Relaxed structures from a DFT study of one Rh atom on free-standing pristine monolayer 1H-WS2

They can include metastable forms and reference structures, such as a clean host or a free molecule. Learned potentials proposed many of the starting structures, and made any amorphous part.

A slab (RhS54W27, net moment 3 μB), relaxed in r2SCAN+rVV10:
82
Lattice="14.2655 8.2362 0 -14.2655 8.2362 0 0 0 17" pbc="T T F"
S -6.348 3.664 6.331
S -3.171 3.651 6.331
S 0.001 3.652 6.333
S 3.17 3.661 6.322
S -7.941 6.409 6.339
S -4.761 6.4 6.321
S -1.587 6.4 6.317
S 1.585 6.403 6.316
S 4.758 6.41 6.313
S 7.93 6.409 6.318
S -9.509 9.148 6.333
S -6.344 9.149 6.321
S -3.174 9.147 6.313
S 0.001 9.149 6.316
S 3.17 9.153 6.319
S 6.343 9.157 6.321
S 9.517 9.155 6.331
S -7.923 11.895 6.318
S -4.753 11.898 6.318
S -1.586 11.896 6.323
S 1.588 11.894 6.33
S 4.744 11.907 6.338
S -3.161 14.646 6.335
S -1.575 0.908 6.352
S -11.125 6.422 6.39
S -12.679 9.13 6.38
S 0.019 14.65 6.381
W -3.168 1.829 7.904
W 0.001 1.841 7.921
W 3.19 1.847 7.901
W -7.931 4.578 7.901
W -4.757 4.575 7.891
W -1.587 4.578 7.888
W 1.587 4.581 7.888
W 4.76 4.583 7.879
W 7.927 4.577 7.88
W -9.508 7.344 7.916
W -6.339 7.321 7.888
W -3.173 7.318 7.879
W -0.001 7.318 7.879
W 3.171 7.321 7.878
W 6.341 7.323 7.879
W 9.508 7.321 7.889
W 12.674 7.316 7.923
W -7.921 10.071 7.89
W -4.755 10.065 7.88
W -1.59 10.058 7.879
W 1.583 10.058 7.889
W 4.755 10.063 7.887
W 7.925 10.067 7.891
W -3.173 12.807 7.89
W 0 12.783 7.899
W 3.15 12.794 7.913
W -12.694 7.33 7.954
S 6.344 3.669 9.446
S -4.752 6.407 9.449
S -1.588 6.41 9.445
S 1.586 6.412 9.445
S 4.758 6.41 9.442
S 7.92 6.405 9.446
S -3.173 9.146 9.442
S -0.006 9.142 9.445
S 3.171 9.142 9.448
S 6.34 9.147 9.449
S -6.334 9.154 9.449
S -4.76 11.892 9.446
S -1.585 0.916 9.479
S 1.612 1.042 9.534
S -6.34 3.659 9.457
S -3.171 3.665 9.457
S -0.004 3.687 9.462
S 3.183 3.686 9.453
S -7.912 6.411 9.462
S 11.072 6.396 9.463
S 9.505 9.149 9.458
S -9.498 9.172 9.471
S -1.598 11.872 9.453
S 1.574 11.872 9.471
S 4.756 11.88 9.461
S -0.091 14.553 9.535
S 3.243 14.595 9.545
Rh -12.721 7.347 10.687

A slab (RhS54W27, net moment 3 μB), relaxed in r2SCAN+rVV10:
82
Lattice="14.2655 8.2362 0 -14.2655 8.2362 0 0 0 17" pbc="T T F"
S 1.583 0.914 5.883
S -3.173 3.66 5.893
S -0.004 3.669 5.881
S 3.169 3.67 5.881
S 6.339 3.66 5.891
S -7.926 6.404 5.894
S -4.757 6.404 5.895
S -1.588 6.409 5.893
S 1.583 6.408 5.893
S 4.753 6.409 5.892
S 7.922 6.405 5.894
S 11.09 6.404 5.893
S -9.503 9.146 5.882
S -6.339 9.149 5.894
S 9.505 9.149 5.894
S 12.669 9.146 5.882
S -3.173 9.15 5.895
S -0.002 9.151 5.894
S 3.168 9.151 5.894
S 6.338 9.151 5.895
S -4.758 11.895 5.894
S -1.59 11.894 5.893
S 1.583 11.895 5.892
S 4.756 11.894 5.893
S 7.924 11.895 5.895
S -0.01 14.635 5.882
S 3.176 14.635 5.882
W -0.009 1.835 7.437
W 3.175 1.834 7.436
W 1.583 15.548 7.437
W -4.757 4.574 7.458
W -1.585 4.577 7.453
W 1.582 4.573 7.452
W 4.751 4.577 7.452
W 7.922 4.574 7.457
W -9.515 7.32 7.454
W -6.342 7.32 7.458
W -3.173 7.32 7.458
W -0.002 7.321 7.457
W 3.168 7.321 7.457
W 6.338 7.32 7.458
W 9.507 7.32 7.457
W 12.679 7.321 7.452
W -7.927 10.063 7.453
W -4.757 10.066 7.458
W -1.587 10.065 7.458
W 1.583 10.066 7.457
W 4.753 10.065 7.458
W 7.923 10.066 7.459
W 11.093 10.063 7.454
W -3.173 12.81 7.457
W -0.005 12.812 7.453
W 3.17 12.812 7.453
W 6.339 12.81 7.458
S -1.578 0.917 9.013
S 1.587 0.917 9.001
S -0.001 3.65 9.013
S -6.341 3.66 9.022
S -3.169 3.658 9.018
S 3.167 3.652 9.012
S 6.335 3.658 9.017
S -7.931 6.407 9.02
S -4.757 6.404 9.022
S -1.586 6.404 9.02
S 1.583 6.401 9.019
S 4.752 6.404 9.02
S 7.923 6.404 9.021
S 11.096 6.407 9.019
S 9.51 9.15 9.021
S -9.52 9.154 9.014
S -6.344 9.15 9.021
S -3.172 9.15 9.022
S -0.001 9.151 9.021
S 3.167 9.151 9.021
S 6.338 9.15 9.022
S -4.758 11.896 9.022
S -1.587 11.897 9.02
S 1.583 11.899 9.017
S 4.752 11.897 9.02
S 0.004 14.646 9.012
S 3.159 14.646 9.014
Rh 1.674 0.98 11.119

A slab (RhS54W27, net moment 3 μB), relaxed in r2SCAN+rVV10:
82
Lattice="14.2655 8.2362 0 -14.2655 8.2362 0 0 0 17" pbc="T T F"
S -5.036 11.728 6.837
S -1.497 1.184 6.932
S -6.281 3.641 6.936
S 6.214 3.628 6.924
S -3.137 3.741 6.934
S 3.136 3.716 6.931
S 0.036 3.892 6.885
S -10.987 6.39 6.906
S -7.891 6.37 6.926
S -4.74 6.422 6.93
S 4.728 6.427 6.926
S 7.824 6.357 6.931
S -1.584 6.511 6.933
S 1.591 6.524 6.926
S -9.528 9.14 6.933
S -6.416 9.08 6.925
S 6.382 9.148 6.936
S -3.191 9.192 6.937
S -0.008 9.241 6.938
S 3.22 9.174 6.929
S 1.751 11.852 6.857
S 4.84 11.884 6.93
S -3.428 14.442 6.889
S 0.154 14.621 6.916
S 1.626 0.993 6.964
S 9.578 9.119 6.959
S -1.628 12.027 7.01
W -3.139 1.926 8.501
W 3.185 1.88 8.501
W 0.073 2.172 8.501
W 7.772 4.497 8.5
W -7.862 4.555 8.5
W -4.723 4.606 8.5
W 4.694 4.602 8.5
W -1.555 4.7 8.501
W 1.589 4.716 8.501
W -12.487 7.306 8.501
W -9.459 7.297 8.5
W -6.346 7.285 8.5
W 6.305 7.313 8.5
W 9.395 7.253 8.5
W -3.18 7.375 8.5
W 0.004 7.421 8.5
W 3.183 7.372 8.5
Rh 13.509 7.974 8.501
W -7.978 10.038 8.5
W -4.867 9.994 8.5
W 7.98 10.047 8.5
W -1.613 10.126 8.5
W 1.644 10.089 8.5
W 4.809 10.07 8.5
W -3.655 12.574 8.5
W 0.316 12.697 8.5
W 3.268 12.8 8.5
W -1.751 14.123 8.5
S 1.626 0.993 10.037
S 9.578 9.119 10.042
S -1.628 12.027 9.99
S -1.497 1.184 10.069
S -6.282 3.641 10.065
S 6.214 3.629 10.077
S -3.137 3.741 10.067
S 3.137 3.716 10.07
S 0.036 3.893 10.116
S -10.987 6.39 10.095
S -7.891 6.37 10.075
S -4.74 6.423 10.071
S 4.728 6.427 10.074
S 7.824 6.357 10.07
S -1.584 6.511 10.068
S 1.591 6.524 10.075
S -9.528 9.14 10.068
S -6.416 9.08 10.075
S 6.382 9.148 10.065
S -3.191 9.192 10.064
S -0.008 9.241 10.062
S 3.22 9.174 10.071
S 1.75 11.852 10.143
S 4.84 11.884 10.07
S -3.428 14.442 10.111
S 0.154 14.621 10.085
S -5.036 11.728 10.163

A slab (RhS54W27, net moment 3 μB), relaxed in r2SCAN+rVV10:
82
Lattice="14.2655 8.2362 0 -14.2655 8.2362 0 0 0 17" pbc="T T F"
Rh -14.155 8.173 6.175
S -1.539 0.888 7.681
S 1.572 0.936 7.668
S -6.344 3.662 7.675
S -3.168 3.664 7.677
S 0.002 3.663 7.692
S 3.173 3.667 7.694
S 6.339 3.663 7.691
S -11.112 6.415 7.674
S -7.933 6.411 7.678
S -4.758 6.409 7.68
S -1.585 6.406 7.686
S 1.585 6.406 7.69
S 4.755 6.407 7.688
S 7.925 6.404 7.687
S -0.003 9.15 7.689
S 9.507 9.146 7.678
S -9.513 9.162 7.689
S -6.342 9.154 7.685
S -3.173 9.15 7.687
S 3.167 9.15 7.684
S 6.336 9.151 7.68
S -4.756 11.896 7.69
S -1.59 11.89 7.693
S 1.575 11.893 7.687
S 4.747 11.9 7.678
S -3.172 14.639 7.692
S -0.027 14.643 7.669
W -3.175 1.832 9.233
W -7.93 4.578 9.238
W -4.758 4.576 9.238
W -1.586 4.575 9.249
W -9.518 7.324 9.243
W -6.344 7.321 9.244
W -3.173 7.319 9.248
W 6.34 7.324 9.248
W 4.752 10.069 9.244
W 7.923 10.068 9.239
W 3.162 12.816 9.242
W 0.009 1.843 9.266
W 3.182 1.845 9.264
W 1.586 4.58 9.257
W 4.757 4.582 9.256
W 7.925 4.576 9.254
W -12.687 7.324 9.25
W -0.001 7.321 9.252
W 3.17 7.323 9.252
W 9.51 7.32 9.25
W -7.924 10.067 9.252
W -4.757 10.064 9.252
W -1.59 10.061 9.255
W 1.585 10.064 9.251
W -3.173 12.809 9.257
W -0.007 12.793 9.262
W -1.593 15.542 9.267
S -1.594 0.919 10.809
S 1.592 0.918 10.815
S -6.344 3.662 10.801
S -3.178 3.655 10.803
S -0.002 3.671 10.824
S 3.175 3.671 10.825
S 6.341 3.661 10.818
S -11.103 6.409 10.804
S -7.932 6.406 10.804
S -4.761 6.401 10.806
S -1.59 6.404 10.813
S 1.585 6.411 10.818
S 4.757 6.414 10.816
S 7.923 6.41 10.814
S 11.085 6.401 10.825
S -9.505 9.15 10.817
S -6.341 9.146 10.813
S -3.175 9.144 10.816
S -0.001 9.15 10.816
S 3.172 9.154 10.813
S 6.34 9.158 10.807
S 9.511 9.16 10.804
S -4.759 11.893 10.818
S -1.592 11.886 10.823
S 1.588 11.892 10.816
S 4.751 11.902 10.804
S 0 14.632 10.815

A slab (RhS54W27, net moment 3 μB), relaxed in r2SCAN+rVV10:
82
Lattice="14.2655 8.2362 0 -14.2655 8.2362 0 0 0 17" pbc="T T F"
S -12.064 8.99 6.667
S 12.062 8.99 6.667
Rh -0.001 0.7 6.91
S -0.001 14.569 6.906
S -1.614 11.858 7.048
S 1.612 11.858 7.049
S -3.336 14.53 6.979
S 3.334 14.53 6.979
S -6.346 3.663 7.136
S -3.195 3.715 7.098
S 3.193 3.715 7.098
S 6.343 3.663 7.136
S -0.001 3.758 7.118
S -7.859 6.387 7.115
S -4.749 6.418 7.139
S -1.593 6.44 7.131
S 1.591 6.44 7.131
S 4.747 6.418 7.139
S 7.857 6.387 7.114
S -9.347 9.149 7.091
S -6.307 9.143 7.143
S -3.178 9.149 7.125
S -0.001 9.149 7.11
S 3.176 9.149 7.126
S 6.305 9.143 7.143
S 9.345 9.149 7.09
S -4.798 11.861 7.114
S 4.796 11.861 7.114
W -12.541 7.287 8.389
W 12.538 7.287 8.388
W -9.466 7.299 8.633
W 9.464 7.299 8.633
W -11.006 10.069 8.572
W 11.004 10.069 8.571
W -3.191 12.798 8.624
W -0.001 12.805 8.552
W 3.189 12.799 8.624
W -0.001 2.015 8.734
W -7.917 4.574 8.695
W -4.76 4.586 8.694
W -1.591 4.61 8.685
W 1.589 4.61 8.685
W 4.758 4.586 8.695
W 7.915 4.574 8.694
W -6.321 7.32 8.71
W -3.171 7.339 8.702
W -0.001 7.343 8.695
W 3.169 7.339 8.703
W 6.319 7.32 8.71
W -7.877 10.07 8.706
W -4.746 10.063 8.704
W -1.585 10.077 8.664
W 1.583 10.077 8.664
W 4.744 10.063 8.704
W 7.875 10.07 8.706
S -0.001 14.736 9.948
S -12.642 9.119 10.037
S 12.64 9.119 10.036
S -11.125 6.425 10.135
S 11.123 6.425 10.134
S -3.175 3.626 10.214
S 3.173 3.626 10.215
S -9.505 9.141 10.205
S 9.504 9.141 10.205
S -0.001 9.184 10.24
S -4.736 11.913 10.242
S -1.559 11.947 10.177
S 1.557 11.947 10.177
S 4.734 11.914 10.243
S -6.343 3.668 10.269
S 6.341 3.668 10.269
S -0.001 3.792 10.333
S -7.932 6.408 10.253
S -4.743 6.405 10.274
S -1.591 6.43 10.259
S 1.59 6.43 10.259
S 4.741 6.405 10.274
S 7.93 6.408 10.252
S -6.318 9.149 10.283
S 6.316 9.149 10.283
S -3.147 9.175 10.261
S 3.145 9.175 10.261

A slab (RhS54W27, net moment 3 μB), relaxed in r2SCAN+rVV10:
82
Lattice="14.2655 8.2362 0 -14.2655 8.2362 0 0 0 17" pbc="T T F"
S -1.594 0.936 6.184
S 1.592 0.936 6.184
S -6.342 3.677 6.184
S -3.173 3.682 6.184
S -0.001 3.67 6.195
S 3.171 3.683 6.183
S 6.34 3.677 6.183
S -11.087 6.416 6.176
S -7.921 6.42 6.183
S -4.752 6.423 6.188
S -1.583 6.417 6.196
S 1.581 6.417 6.196
S 4.75 6.424 6.187
S 7.92 6.421 6.182
S 11.085 6.415 6.175
S -9.499 9.167 6.176
S -6.333 9.166 6.184
S -3.165 9.165 6.194
S -0.001 9.164 6.199
S 3.163 9.165 6.194
S 6.331 9.167 6.184
S 9.498 9.167 6.177
S -4.753 11.91 6.187
S -1.578 11.91 6.197
S 1.576 11.91 6.197
S 4.751 11.91 6.187
S -0.001 14.649 6.19
W -3.189 1.85 7.738
W 0 1.84 7.748
W 3.188 1.85 7.737
W -7.927 4.591 7.748
W -4.758 4.593 7.749
W 4.756 4.593 7.748
W 7.925 4.591 7.747
W -12.666 7.339 7.733
W -9.507 7.336 7.743
W -6.339 7.337 7.749
W 6.337 7.337 7.749
W 9.506 7.336 7.743
W 12.664 7.338 7.732
W -7.919 10.081 7.745
W 7.918 10.081 7.745
W -1.586 4.584 7.757
W 1.584 4.584 7.757
W -3.169 7.334 7.757
W -0.001 7.333 7.762
W 3.168 7.334 7.757
W -4.753 10.081 7.752
W -1.585 10.08 7.762
W 1.584 10.081 7.762
W 4.751 10.081 7.753
W -3.171 12.828 7.75
W -0.001 12.824 7.767
W 3.169 12.828 7.751
S -6.344 3.675 9.31
S -3.178 3.67 9.313
S -0.001 3.658 9.325
S 3.177 3.67 9.312
S 6.342 3.675 9.31
S -11.093 6.424 9.309
S -7.926 6.422 9.31
S -4.758 6.42 9.316
S -1.587 6.414 9.322
S 1.585 6.414 9.322
S 4.757 6.42 9.315
S 7.924 6.422 9.31
S 11.091 6.423 9.308
S -12.671 9.147 9.331
S 12.671 9.145 9.33
S -9.504 9.167 9.306
S -6.34 9.166 9.313
S -3.173 9.164 9.321
S -0.001 9.164 9.326
S 3.171 9.164 9.321
S 6.338 9.166 9.313
S 9.502 9.167 9.307
S -4.757 11.914 9.313
S -1.591 11.914 9.323
S 1.589 11.914 9.323
S 4.755 11.914 9.314
S -0.002 14.712 9.319
Rh 0 0.136 10.825
